Relaxed structures: I-42d CuAlS2(101) on Pbca HfO2(011)

2 cells of CuAlS2(101) on 1 of HfO2(011), with [010] along [100]; the film is strained by −3.9% and −4.5% in the plane and +4.3% along its normal. The learned potential PET-MAD placed the film on the substrate, for up to three pairs of terminations. DFT then relaxed up to 6 Å on each side of the interface, with the rest of the substrate held and the rest of the film rigid, and the same atoms of each slab alone.

The interface (16 Al, 16 Cu, 32 Hf, 64 O and 32 S atoms), relaxed in r2SCAN+rVV10:
160
Lattice="5.037 0 0 0 11.2489 0 0 0 50.4" pbc="T T F"
O 0.531 0.666 6.569
O 2.388 6.559 6.709
Hf 1.381 4.963 7.272
O 2.559 3.293 7.356
Hf 4.285 10.659 7.361
O 0.095 3.296 7.474
O 0.124 8.842 7.507
O 2.68 9.297 7.648
O 4.642 5.66 7.916
Hf 3.68 7.471 7.957
Hf 1.297 1.777 8.057
O 3.07 0.688 8.281
Hf 3.849 3.843 8.949
O 0.369 11.083 9.049
O 2.065 5.073 9.107
Hf 1.353 9.248 9.253
O 2.563 7.576 9.733
O 0.026 7.657 9.717
O 0.064 2.301 9.812
O 2.558 2.433 9.989
O 3.097 10.027 10.243
Hf 3.752 0.721 10.302
O 4.475 5.002 10.58
Hf 1.214 6.138 10.648
Hf 3.833 8.391 11.335
O 0.644 9.457 11.326
Hf 1.23 2.569 11.65
O 1.879 4.489 11.763
O 2.506 0.842 11.965
O 5.025 0.785 12.073
O 2.506 6.882 12.182
O 5.025 6.825 12.291
O 4.375 3.171 12.509
Hf 3.749 5.109 12.588
O 3.181 9.522 12.889
Hf 1.288 10.563 12.912
Hf 3.749 1.519 13.653
O 1.856 2.561 13.676
Hf 1.288 6.974 13.977
O 0.662 8.912 14.056
O 0.012 5.258 14.275
O 2.531 5.201 14.383
O 0.012 0.049 14.492
O 2.531 11.241 14.601
O 3.181 7.588 14.819
Hf 3.807 9.525 14.898
O 4.375 2.689 15.199
Hf 1.23 3.731 15.222
Hf 3.807 5.936 15.963
O 0.662 6.977 15.986
Hf 1.23 0.142 16.287
O 1.856 2.079 16.366
O 2.506 9.674 16.585
O 5.025 9.617 16.693
O 2.506 4.465 16.802
O 5.025 4.408 16.911
O 4.375 0.755 17.129
Hf 3.749 2.692 17.208
O 3.181 7.105 17.509
Hf 1.288 8.147 17.532
O 1.856 0.144 18.296
Hf 3.749 10.352 18.273
Hf 1.288 4.558 18.597
O 0.662 6.495 18.676
O 0.012 2.841 18.895
O 2.531 2.785 19.003
O 0.012 8.881 19.112
O 2.55 8.832 19.219
O 3.17 5.167 19.431
Hf 3.807 7.094 19.528
Hf 1.225 1.315 19.839
O 4.389 0.161 19.881
O 0.585 4.666 20.531
Hf 3.814 3.543 20.599
Hf 1.299 8.954 20.904
O 1.921 10.947 20.941
O 2.475 7.222 21.155
O 4.998 1.937 21.45
O 2.482 2.074 21.455
O 4.992 7.33 21.453
Hf 3.703 0.307 21.869
O 3.017 4.655 22.131
Hf 1.228 5.763 22.158
O 4.803 9.822 22.242
O 2.291 9.23 22.682
O 0.4 4.033 22.932
Hf 1.234 2.268 23.2
Hf 3.802 7.959 23.157
O 4.912 0.768 23.647
O 2.497 0.449 23.832
O 2.442 6.475 23.763
O 0.008 6.205 23.95
Hf 1.042 10.264 24.02
O 2.958 2.793 24.137
Hf 3.733 4.663 24.101
O 0.291 8.454 24.364
Al 3.703 1.345 25.07
Al 1.23 7.065 25.159
S 0.217 3.049 25.53
S 2.72 8.847 25.458
S 2.64 5.34 26.333
S 0.128 11.001 26.311
Al 4.127 9.202 27.136
Al 1.619 3.535 27.178
S 2.838 1.726 27.317
S 0.31 7.387 27.349
Cu 1.449 0.174 28.157
Cu 3.977 5.786 28.15
S 0.237 4.032 28.843
S 2.758 9.662 28.829
Cu 3.905 2.257 29.278
Cu 1.397 7.89 29.294
S 0.258 0.613 30.036
S 2.783 6.237 30.032
Al 1.494 4.522 30.615
Al 4.008 10.143 30.61
S 2.775 2.81 31.223
S 0.257 8.434 31.223
Al 1.479 1.118 31.857
Al 3.997 6.743 31.857
S 0.275 5.04 32.406
S 2.793 10.665 32.406
Cu 3.952 3.364 33.085
Cu 1.434 8.988 33.085
S 0.284 1.664 33.679
S 2.803 7.289 33.679
Cu 1.429 5.593 34.28
Cu 3.947 11.218 34.28
S 2.792 3.917 34.952
S 0.273 9.541 34.952
Al 1.479 2.212 35.502
Al 3.997 7.836 35.502
S 2.775 0.523 36.138
S 0.257 6.147 36.138
Al 3.997 4.456 36.772
Al 1.479 10.08 36.772
S 0.275 2.753 37.321
S 2.793 8.378 37.321
Cu 3.952 1.077 38
Cu 1.434 6.701 38
S 2.803 5.002 38.594
S 0.284 10.626 38.594
Cu 1.468 3.265 39.171
Cu 3.986 8.889 39.171
S 2.814 1.584 39.885
S 0.296 7.209 39.885
Al 4.034 5.492 40.404
Al 1.516 11.116 40.404
S 0.244 3.739 41.017
S 2.763 9.364 41.017
Al 3.935 2.108 41.819
Al 1.417 7.732 41.819
S 0.18 0.27 42.177
S 2.698 5.894 42.177
Cu 1.808 3.853 42.589
Cu 4.327 9.477 42.589
Cu 1.666 1.364 43.218
Cu 4.184 6.988 43.218
S 3.19 2.672 43.849
S 0.671 8.297 43.849

The strained slab of I-42d CuAlS2(101) alone (16 Al, 16 Cu and 32 S atoms), relaxed in r2SCAN+rVV10:
64
Lattice="5.037 0 0 0 11.2489 0 0 0 32" pbc="T T F"
S 0.289 2.97 6.624
S 2.807 8.595 6.623
S 2.892 5.113 7.622
S 0.373 10.737 7.621
Al 4.412 1.405 7.763
Al 1.893 7.03 7.762
Al 1.51 3.557 8.363
Al 4.028 9.181 8.362
S 2.726 1.795 9.115
S 0.207 7.42 9.115
Cu 1.346 0.052 9.585
Cu 3.865 5.677 9.586
S 0.311 4.04 10.236
S 2.83 9.665 10.235
Cu 4.045 2.307 10.874
Cu 1.526 7.932 10.874
S 0.299 0.569 11.546
S 2.817 6.194 11.546
Al 1.503 4.48 12.084
Al 4.022 10.104 12.084
S 2.808 2.787 12.729
S 0.29 8.411 12.729
Al 1.512 1.095 13.362
Al 4.03 6.719 13.362
S 0.308 5.017 13.912
S 2.826 10.642 13.912
Cu 3.986 3.34 14.59
Cu 1.467 8.965 14.59
S 0.317 1.641 15.184
S 2.836 7.266 15.184
Cu 1.462 5.57 15.786
Cu 3.981 11.195 15.786
S 2.825 3.894 16.457
S 0.306 9.518 16.457
Al 1.512 2.189 17.007
Al 4.03 7.813 17.007
S 2.808 0.499 17.644
S 0.29 6.124 17.644
Al 4.03 4.432 18.277
Al 1.512 10.057 18.277
S 0.308 2.73 18.827
S 2.826 8.355 18.827
Cu 3.986 1.053 19.505
Cu 1.467 6.678 19.505
S 2.836 4.979 20.099
S 0.317 10.603 20.099
Cu 1.501 3.242 20.677
Cu 4.019 8.866 20.677
S 2.848 1.561 21.391
S 0.329 7.186 21.391
Al 4.067 5.469 21.909
Al 1.549 11.093 21.909
S 0.277 3.716 22.522
S 2.796 9.341 22.522
Al 3.968 2.085 23.324
Al 1.45 7.709 23.324
S 0.213 0.247 23.682
S 2.732 5.871 23.682
Cu 1.842 3.83 24.095
Cu 4.36 9.454 24.095
Cu 1.699 1.34 24.723
Cu 4.217 6.965 24.723
S 3.223 2.649 25.355
S 0.704 8.274 25.355

The interface (16 Al, 16 Cu, 32 Hf, 64 O and 32 S atoms), relaxed in r2SCAN+rVV10:
160
Lattice="5.037 0 0 0 11.2489 0 0 0 51.2" pbc="T T F"
O 0.531 0.666 6.689
O 2.388 6.559 6.829
Hf 1.381 4.963 7.392
O 2.559 3.293 7.476
Hf 4.285 10.659 7.481
O 0.095 3.296 7.594
O 0.124 8.842 7.627
O 2.68 9.297 7.769
O 4.642 5.66 8.036
Hf 3.68 7.471 8.077
Hf 1.297 1.777 8.177
O 3.07 0.688 8.401
Hf 3.849 3.843 9.069
O 2.065 5.073 9.227
O 0.369 11.083 9.169
Hf 1.353 9.248 9.373
O 0.026 7.657 9.838
O 0.064 2.301 9.932
O 2.563 7.576 9.853
O 2.558 2.433 10.109
Hf 3.752 0.721 10.422
O 3.097 10.027 10.363
O 4.475 5.002 10.7
Hf 1.214 6.138 10.768
O 0.644 9.457 11.446
Hf 3.833 8.391 11.455
Hf 1.23 2.569 11.77
O 1.879 4.489 11.883
O 2.506 0.842 12.085
O 5.025 0.785 12.193
O 2.506 6.882 12.302
O 5.025 6.825 12.411
O 4.375 3.171 12.629
Hf 3.749 5.109 12.708
O 3.181 9.522 13.009
Hf 1.288 10.563 13.033
Hf 3.749 1.519 13.773
O 1.856 2.561 13.796
Hf 1.288 6.974 14.097
O 0.662 8.912 14.176
O 0.012 5.258 14.395
O 2.531 5.201 14.503
O 0.012 0.049 14.612
O 2.531 11.241 14.721
O 3.181 7.588 14.939
Hf 3.807 9.525 15.018
O 4.375 2.689 15.319
Hf 1.23 3.731 15.342
Hf 3.807 5.936 16.083
O 0.662 6.977 16.106
Hf 1.23 0.142 16.407
O 1.856 2.079 16.486
O 2.506 9.674 16.705
O 5.025 9.617 16.813
O 2.506 4.465 16.922
O 5.025 4.408 17.031
O 4.375 0.755 17.249
Hf 3.749 2.692 17.328
O 3.181 7.105 17.629
Hf 1.288 8.147 17.652
O 1.856 0.144 18.416
Hf 3.749 10.352 18.393
Hf 1.288 4.558 18.717
O 0.662 6.495 18.796
O 0.012 2.841 19.015
O 2.531 2.785 19.123
O 0.012 8.881 19.232
O 2.544 8.798 19.354
O 3.143 5.179 19.584
Hf 3.813 7.101 19.655
O 4.398 0.215 19.961
Hf 1.219 1.282 19.956
Hf 3.796 3.531 20.694
O 0.565 4.633 20.727
Hf 1.274 8.956 21.037
O 1.943 10.873 21.022
O 2.509 7.239 21.373
O 5.003 7.336 21.43
O 2.482 2.073 21.535
O 5.017 1.983 21.605
Hf 3.725 0.349 22.015
O 2.957 4.522 22.288
Hf 1.218 5.763 22.317
O 4.638 9.765 22.254
O 1.953 8.987 23.082
Hf 3.762 7.926 23.159
Hf 1.316 2.17 23.288
O 0.387 3.983 23.388
O 2.35 0.393 23.489
O 4.907 6.369 23.694
O 4.918 0.787 23.856
O 2.453 6.352 24.027
Hf 3.719 4.708 24.212
Hf 0.885 10.276 24.195
O 2.604 3.002 24.739
O 4.541 8.918 24.76
Cu 1.501 6.403 25.779
Cu 3.366 1.465 25.867
S 2.362 10.686 26.227
S 5.017 4.919 26.38
Cu 1.547 3.24 26.618
Cu 3.921 9.024 26.673
S 5.006 1.688 27.406
S 2.568 7.336 27.47
Al 1.224 11.194 28.045
Al 3.806 5.574 28.104
S 2.479 3.865 28.64
S 4.974 9.482 28.631
Al 3.804 2.194 29.259
Al 1.286 7.826 29.272
S 2.476 0.489 29.828
S 5.036 6.11 29.883
Cu 1.289 4.362 30.502
Cu 3.793 10.021 30.498
S 4.981 2.656 31.113
S 2.471 8.296 31.118
Cu 1.301 0.93 31.711
Cu 3.82 6.555 31.711
S 2.457 4.878 32.383
S 4.975 10.503 32.383
Al 3.77 3.174 32.933
Al 1.252 8.798 32.933
S 2.474 1.484 33.569
S 4.992 7.109 33.569
Al 1.251 5.417 34.203
Al 3.77 11.041 34.203
S 4.974 3.715 34.753
S 2.456 9.339 34.753
Cu 1.296 2.038 35.431
Cu 3.815 7.663 35.431
S 4.964 0.339 36.025
S 2.446 5.963 36.025
Cu 3.82 4.268 36.626
Cu 1.301 9.892 36.626
S 2.457 2.591 37.298
S 4.975 8.216 37.298
Al 3.77 0.886 37.848
Al 1.252 6.511 37.848
S 4.992 4.822 38.484
S 2.474 10.446 38.484
Al 1.251 3.13 39.118
Al 3.77 8.755 39.118
S 4.986 1.411 39.658
S 2.468 7.035 39.658
Cu 3.737 5.296 40.346
Cu 1.218 10.921 40.346
S 2.458 3.547 40.959
S 4.976 9.171 40.959
Cu 3.968 1.922 41.626
Cu 1.449 7.546 41.626
S 2.561 0.19 42.082
S 0.043 5.815 42.082
Al 1.251 4.047 42.829
Al 3.769 9.671 42.829
Al 0.852 0.569 43.406
Al 3.37 6.194 43.406
S 4.911 2.493 43.591
S 2.393 8.118 43.591
S 2.474 4.634 44.563
S 4.993 10.259 44.563

The strained slab of I-42d CuAlS2(101) alone (16 Al, 16 Cu and 32 S atoms), relaxed in r2SCAN+rVV10:
64
Lattice="5.037 0 0 0 11.2489 0 0 0 32" pbc="T T F"
S 4.564 4.917 6.64
S 2.046 10.542 6.64
Cu 3.575 0.613 7.232
Cu 1.056 6.237 7.231
Cu 0.939 3.744 7.89
Cu 3.457 9.368 7.89
S 0.011 1.705 8.308
S 2.53 7.329 8.307
Al 3.835 5.506 8.672
Al 1.316 11.131 8.672
S 2.49 3.876 9.468
S 5.008 9.5 9.468
Al 3.736 2.127 10.107
Al 1.218 7.751 10.107
S 2.414 0.423 10.602
S 4.933 6.047 10.602
Cu 1.242 4.369 11.297
Cu 3.76 9.993 11.297
S 4.958 2.628 11.912
S 2.44 8.252 11.912
Cu 1.268 0.883 12.501
Cu 3.787 6.508 12.501
S 2.424 4.831 13.173
S 4.942 10.456 13.173
Al 3.737 3.126 13.723
Al 1.219 8.751 13.723
S 2.441 1.437 14.359
S 4.959 7.061 14.359
Al 1.218 5.37 14.993
Al 3.737 10.994 14.993
S 4.941 3.668 15.542
S 2.423 9.292 15.542
Cu 1.263 1.991 16.221
Cu 3.782 7.615 16.221
S 4.931 0.292 16.815
S 2.413 5.916 16.815
Cu 3.787 4.221 17.416
Cu 1.268 9.845 17.416
S 2.424 2.544 18.088
S 4.942 8.169 18.088
Al 3.737 0.839 18.637
Al 1.219 6.464 18.637
S 4.959 4.774 19.274
S 2.441 10.399 19.274
Al 1.218 3.083 19.908
Al 3.737 8.707 19.908
S 4.953 1.364 20.447
S 2.435 6.988 20.447
Cu 3.704 5.249 21.135
Cu 1.185 10.874 21.135
S 2.425 3.5 21.749
S 4.943 9.124 21.749
Cu 3.935 1.875 22.416
Cu 1.416 7.499 22.416
S 2.528 0.143 22.872
S 0.01 5.768 22.872
Al 1.218 4 23.618
Al 3.736 9.624 23.618
Al 0.819 0.522 24.196
Al 3.337 6.147 24.196
S 4.878 2.446 24.381
S 2.36 8.071 24.381
S 2.442 4.587 25.353
S 4.96 10.212 25.353
